Relaxed surfaces of LuTa7Cu6O22 (R-3)

Miller indices refer to the conventional cell with roughly a = 6.3 Å, c = 37.7 Å. A slab's termination, or an adsorbate's site, needn't be the most stable one. Unless it was free, the lattice is the bulk crystal's, which may come from another functional.

A (11-20) slab (24 Cu, 4 Lu, 88 O and 28 Ta atoms), relaxed in r2SCAN+U with the first 62 atoms held:
144
Lattice="10.8316 0 0 3.6105 12.6941 0 0 0 29.3334" pbc="T T F"
O 6.86 1.284 12.039
Ta 7.078 3.184 11.977
Ta 10.976 3.184 11.979
O 11.323 5.206 12.123
Ta 3.609 3.184 12.227
O 4.081 9.442 12.333
O 6.75 9.442 12.333
O 3.772 1.284 12.384
O 3.311 5.206 12.456
Cu 0 0 13.103
Lu 5.416 0 13.103
O 1.805 3.038 13.103
O 5.416 3.486 13.103
Ta 1.805 6.347 13.103
Cu 7.221 6.347 13.103
O 9.026 9.208 13.103
O 12.637 9.656 13.103
O 11.131 7.488 13.751
O 10.67 11.411 13.822
O 7.692 3.252 13.874
O 10.361 3.252 13.874
Ta 10.833 9.51 13.98
O 3.119 7.488 14.084
Ta 3.466 9.51 14.228
Ta 7.364 9.51 14.229
O 7.582 11.411 14.167
O 3.411 11.411 14.447
O 7.413 7.488 14.602
O 5.416 9.442 14.644
Cu 2.708 0 14.667
Cu 8.124 0 14.667
O 3.611 3.252 14.689
O 1.613 5.206 14.731
Cu 4.513 6.347 14.667
Cu 9.929 6.347 14.667
O 5.615 1.284 14.886
Ta 1.662 3.184 15.104
Ta 5.56 3.184 15.106
O 1.445 1.284 15.166
O 5.907 5.206 15.25
Ta 9.025 3.184 15.354
O 9.188 1.284 15.511
O 9.497 9.442 15.459
O 12.166 9.442 15.46
O 8.727 5.206 15.582
Lu 0 0 16.23
Cu 5.416 0 16.23
O 7.221 3.038 16.23
O 10.832 3.486 16.23
Cu 1.805 6.347 16.23
Ta 7.221 6.347 16.23
O 3.611 9.208 16.23
O 7.221 9.656 16.23
O 5.715 7.488 16.878
O 5.254 11.411 16.949
O 2.276 3.252 17
O 4.945 3.252 17.001
Ta 5.417 9.51 17.106
O 8.535 7.488 17.21
O 12.998 11.411 17.294
Ta 8.882 9.51 17.354
Ta 12.78 9.51 17.356
O 7.235 3.08 7.607
O 10.496 3.516 7.671
O 4.085 3.466 7.854
Ta 8.822 3.198 8.648
O 1.962 5.16 8.624
O 1.461 1.526 8.747
O 5.226 1.163 8.754
Ta 5.589 3.022 8.762
Cu 3.863 5.361 8.769
Cu 3.302 1.162 8.859
Ta 1.178 3.451 8.894
O 9.25 1.434 9.042
O 5.776 5.298 9.009
O 8.492 5.247 9.094
Lu 10.822 0.216 9.881
O 3.507 9.33 9.887
O 7.118 9.69 9.909
O 7.272 3.119 10.036
Ta 7.141 6.136 10.002
Cu 1.977 6.41 9.987
Cu 8.87 12.544 9.996
O 10.52 3.631 10.065
O 5.708 7.591 10.439
O 5.195 11.443 10.543
O 4.797 3.244 10.679
O 8.591 7.523 10.682
O 2.019 3.266 10.774
Ta 5.233 9.516 10.77
O 12.966 11.463 10.822
O 10.934 9.42 10.948
Ta 12.787 9.566 11.14
Cu 4.318 6.356 11.153
Ta 8.47 9.45 11.155
Cu 2.806 0.047 11.255
Cu 9.973 6.35 11.345
O 8.904 11.304 11.342
Cu 8.114 0.041 11.419
O 12.867 7.526 11.498
O 6.963 5.243 11.646
O 11.002 1.246 11.706
O 8.991 3.246 11.834
O 10.841 9.411 17.529
O 8.798 11.45 17.583
O 12.871 7.443 17.681
Cu 6.387 12.676 17.814
O 6.965 5.195 17.863
O 11 1.367 18.023
Cu 4.634 6.256 17.953
Cu 11.803 12.686 18.001
Ta 7.061 3.115 18.197
Ta 11.423 3.231 18.177
Cu 9.768 6.299 18.192
O 8.907 3.265 18.37
O 6.889 1.232 18.542
Ta 3.81 3.114 18.571
O 4.116 9.42 18.568
O 6.778 9.472 18.562
O 3.895 1.202 18.741
O 11.262 5.118 18.687
O 3.322 5.119 18.843
Ta 1.959 6.523 19.309
O 12.609 9.56 19.281
Cu 0.135 0.1 19.358
O 1.96 2.981 19.427
Cu 7.294 6.289 19.386
O 9.161 9.392 19.364
O 5.497 3.365 19.457
Lu 9.013 12.301 19.517
O 11.278 7.35 20.206
O 3.183 7.456 20.307
Ta 7.199 9.391 20.399
Cu 12.493 11.981 20.401
Ta 3.456 9.524 20.475
O 3.506 11.429 20.541
O 10.709 11.392 20.511
Cu 9.421 7.114 20.612
O 7.682 11.152 20.741
O 7.584 7.517 20.752
Ta 10.982 9.459 20.75
O 5.36 9.341 20.965
O 12.732 9.449 21.674
O 9.797 9.031 21.987

A (10-11) slab (12 Cu, 2 Lu, 44 O and 14 Ta atoms), relaxed in r2SCAN+U with the first 29 atoms held:
72
Lattice="6.2536 0 0 -3.1268 12.8219 0 0 0 25.7994" pbc="T T F"
O 3.127 2.689 10.88
O 4.91 0.48 10.993
O 0.771 2.523 11.379
Cu 1.563 5.648 11.371
Cu 4.69 5.648 11.371
O 2.356 8.774 11.363
Lu 0 12.059 11.371
Cu 3.127 12.059 11.371
O -1.783 10.817 11.749
O 0 8.608 11.862
Ta -2.002 8.927 11.962
O 4.107 6.974 12.59
Ta 2.25 2.644 12.711
O 4.713 2.711 12.7
O 2.479 4.688 12.722
O 2.408 0.74 12.818
O 1.064 10.992 12.982
Ta 1.126 9.141 13.465
O 3.127 9.305 13.586
O 1.499 7.132 13.701
O 0.77 2.899 14.022
Cu 0 6.03 14.052
Ta 3.127 6.03 14.052
O -0.77 9.16 14.082
Cu -1.563 12.441 14.052
Cu 1.563 12.441 14.052
O 4.755 4.927 14.403
O 3.127 2.754 14.518
Ta 5.127 2.918 14.639
O 0.694 5.044 7.604
O -2.297 10.158 7.685
Cu 2.843 4.86 7.913
O 4.085 6.361 7.853
O 2.501 2.993 8.204
O -0.198 7.844 8.219
Ta 4.134 8.376 8.285
Cu -1.556 11.622 8.561
Ta -0.468 5.766 8.698
O 2.348 8.182 8.831
Cu 2.408 10.832 8.92
O -0.157 2.061 9.127
O 2.207 0.263 9.525
Ta 1.7 2.081 9.513
O 0.676 10.458 9.741
O -1.066 4.389 10.035
O -1.561 8.631 10.038
Ta 0.861 8.573 10.045
O 0.57 6.561 10.16
Ta 5.116 2.403 10.822
O 5.2 1.053 15.17
O 1.592 9.353 15.327
O -2.479 11.428 15.322
O 3.792 7.369 15.422
Ta -2.272 9.486 15.549
O 2.219 5.107 15.561
O 0.092 3.567 16.078
Ta 2.161 3.158 16.331
O 1.743 1.277 16.535
O -0.692 9.64 16.59
O 4.039 3.209 16.685
Lu 6.036 0.097 16.912
Cu 1.592 6.453 16.872
Cu -0.111 12.778 16.916
Cu 4.436 6.343 17.024
Ta 1.144 9.575 17.155
O 3.12 9.639 17.251
O 1.228 11.584 17.445
Ta -0.519 3.523 17.892
O 1.056 7.916 17.917
O 1.458 3.681 18.039
O 5.573 1.701 18.315
O 4.969 5.116 18.39

A (01-12) slab (12 Cu, 2 Lu, 44 O and 14 Ta atoms), relaxed in r2SCAN+U with the first 27 atoms held:
72
Lattice="6.2536 0 0 0 13.1976 0 0 0 25.6154" pbc="T T F"
O 5.535 0.785 10.852
O 1.586 2.634 11.545
Ta 5.377 2.568 11.528
Cu 1.563 5.858 11.524
Cu 4.69 5.858 11.524
O 1.541 9.082 11.503
Ta 4.003 9.148 11.52
Cu 1.563 12.457 11.524
Cu 4.69 12.457 11.524
O 3.846 10.931 12.197
O 5.606 4.432 12.368
O 3.897 2.269 12.829
O 5.483 8.717 12.786
O 2.063 0.148 13.09
O 0 1.935 13.224
O 0.98 6.574 13.177
O 3.127 8.363 13.175
Ta 2.001 2.036 13.401
Ta 1.124 8.614 13.396
O 1.628 3.967 14.001
O 1.344 10.427 13.969
Ta 0 5.117 14.129
Cu 3.127 5.117 14.129
Cu 0 11.716 14.129
Lu 3.127 11.716 14.129
O 4.626 6.267 14.256
O 4.91 13.005 14.288
O 5.731 3.773 6.706
O 3.958 8.156 7.869
O 0.311 9.807 7.934
O 4.939 1.377 8.013
O 2.918 3.439 7.967
Ta 4.873 3.287 8.131
O 4.493 11.68 8.193
Ta 4.743 9.829 8.389
Cu 3.289 0.027 8.519
O 4.661 5.466 8.638
Cu 0.047 6.421 8.91
Lu 6.228 0.057 8.967
Ta 3.232 6.636 9.033
O 1.508 7.682 9.023
O 1.822 1.165 9.056
Ta 2.047 3.011 9.622
O 0.047 3.275 9.631
Ta 1.248 9.63 9.702
O 3.187 9.837 9.714
O 2.134 5.196 9.808
O 1.032 11.519 9.954
O 5.51 9.419 10.153
O 3.885 2.993 10.307
O 3.869 7.315 10.65
Ta 5.288 1.605 15.041
O 3.17 1.682 14.969
O 0.053 8.331 14.95
O 5.216 3.593 15.084
Ta 4.232 8.09 15.143
O 4.13 10.058 15.193
O 0.853 1.495 15.61
O 0.549 5.868 15.724
O 2.442 7.826 15.67
Cu 5.687 10.348 16.307
Cu 3.792 4.045 16.406
O 4.555 1.274 16.831
Ta 2.599 1.399 16.79
Ta 0.755 7.619 16.816
O 4.972 7.589 16.812
Cu 1.521 11.171 17.336
O 2.191 12.871 17.263
O 0.836 9.468 17.373
O 2.428 3.068 17.637
Cu 1.947 4.832 17.913
O 1.424 6.577 18.149

A (2-1-13) slab (24 Cu, 4 Lu, 88 O and 28 Ta atoms), relaxed in r2SCAN+U with the first 58 atoms held:
144
Lattice="10.8316 0 0 -1.8053 13.0736 0 0 0 27.4438" pbc="T T F"
O 0.491 5.568 11.525
O 9.026 9.689 11.52
O -0.162 11.999 11.691
O 3.311 5.648 11.848
Ta 0.144 3.57 11.869
Ta 7.078 3.57 11.867
O 7.582 12.082 12.026
O 0.199 1.673 12.11
Ta 3.609 3.63 12.109
Cu 2.708 0.374 12.204
Cu 8.124 0.374 12.204
Ta 1.805 6.911 12.204
Cu 7.221 6.911 12.204
Ta 0.001 10.192 12.298
O 3.411 12.149 12.298
O 6.86 1.74 12.382
Ta 3.466 10.251 12.539
Ta 7.364 10.251 12.541
O 0.299 8.174 12.56
O 3.772 1.822 12.717
O 5.416 4.133 12.888
O 3.119 8.253 12.883
O 1.805 3.698 12.995
O 5.416 10.285 12.96
O 7.413 8.377 13.386
Cu 0 0.748 13.722
Lu 5.416 0.748 13.722
O -0.471 4.09 13.692
O 7.692 4.09 13.692
Cu -0.903 7.285 13.722
Cu 4.513 7.285 13.722
O -1.334 10.48 13.751
O 1.335 10.48 13.752
O 1.613 6.192 14.058
O 7.221 10.871 14.449
O 3.611 4.285 14.484
O 5.907 6.316 14.561
O 3.611 10.437 14.556
O 5.254 12.747 14.727
Ta 1.662 4.318 14.903
Ta 5.56 4.318 14.905
O 8.727 6.396 14.884
O 5.615 2.421 15.146
Ta 9.025 4.378 15.146
O 2.166 12.83 15.062
Cu 2.708 1.122 15.24
Cu 8.124 1.122 15.24
Cu 1.805 7.659 15.24
Ta 7.221 7.659 15.24
Ta 5.417 10.94 15.334
O 8.827 12.896 15.334
O 1.445 2.488 15.418
O 5.715 8.921 15.596
Ta 1.948 10.999 15.577
Ta 8.882 10.999 15.575
O 9.188 2.57 15.753
O 0 4.88 15.924
O 8.535 9.001 15.919
O 7.288 2.486 7.594
O -0.307 2.844 7.599
O 3.985 2.66 7.999
Lu 3.565 11.893 8.042
O 1.992 4.657 8.066
Cu 3.881 4.865 8.212
O 7.189 9.308 8.284
O 3.427 9.456 8.331
O 5.792 4.81 8.437
O 8.494 4.857 8.546
Ta 8.86 2.841 8.59
O 5.391 11.208 8.646
Ta 5.616 2.693 8.81
Ta 1.263 3.051 8.835
O 1.749 11.344 8.832
O 5.64 0.692 8.984
O 1.4 1.167 9.142
Cu 1.961 6.178 9.112
Cu 6.366 12.716 9.146
Cu 0.768 12.862 9.076
Ta 7.169 5.964 9.244
O 5.61 7.404 9.235
O -0.105 9.267 9.179
Ta 5.396 9.354 9.305
O 8.82 11.335 9.33
O 9.238 1.128 9.416
Ta 1.764 9.459 9.439
Ta 8.611 9.53 9.509
O 8.506 7.395 9.623
O -0.263 3.501 9.884
O 7.322 2.985 9.987
Cu 4.295 6.393 10.315
O 1.985 7.663 10.254
Lu 10.817 0.064 10.579
O 4.903 3.226 10.601
O 2.114 3.375 10.63
Cu 9.881 6.467 10.61
Cu 5.591 0.02 10.731
O 6.811 9.632 10.66
O 4.211 9.675 10.775
O 6.9 5.485 11.023
O 1.754 10.091 11.23
O 8.989 3.673 11.67
O 0.053 10.909 15.771
O 7.261 4.493 16.088
O 2.134 9.11 16.336
O 2.262 4.931 16.696
O 6.838 11.169 16.742
Cu 5.497 1.56 16.823
O 4.995 4.835 16.752
O 4.213 11.2 16.782
Cu 4.619 8.038 16.922
Lu -0.004 1.352 17.046
O 7.041 6.95 17.128
Cu -0.975 8.129 17.057
O 1.896 11.555 17.424
O 9.171 11.282 17.534
O 0.568 7.195 17.753
O 1.727 0.383 17.905
Ta 6.649 5.111 17.924
Ta 0.276 5.173 17.905
O 3.313 7.185 18.031
O 0.085 3.241 18.124
Cu 2.956 1.721 18.194
O 9.276 5.479 18.159
Ta 2.012 8.619 18.15
O 5.727 0.506 18.31
Cu 7.604 1.322 18.299
Ta 3.462 5.053 18.285
O 9.368 0.345 18.374
Cu 7.384 8.335 18.361
O 3.714 3.3 18.607
Cu 9.049 3.286 18.609
Ta 7.294 11.518 18.555
Ta 3.518 11.76 18.621
O 7.19 3.521 18.669
O 0.501 9.681 18.874
Ta 0.217 11.783 18.853
O 3.236 9.755 18.976
O 5.249 5.572 19.08
O 5.481 11.549 19.122
O 1.758 5.258 19.185
Cu 9.508 9.425 19.308
O 7.674 9.819 19.414
O 1.937 12.084 19.753
O -1.092 11.83 20.054
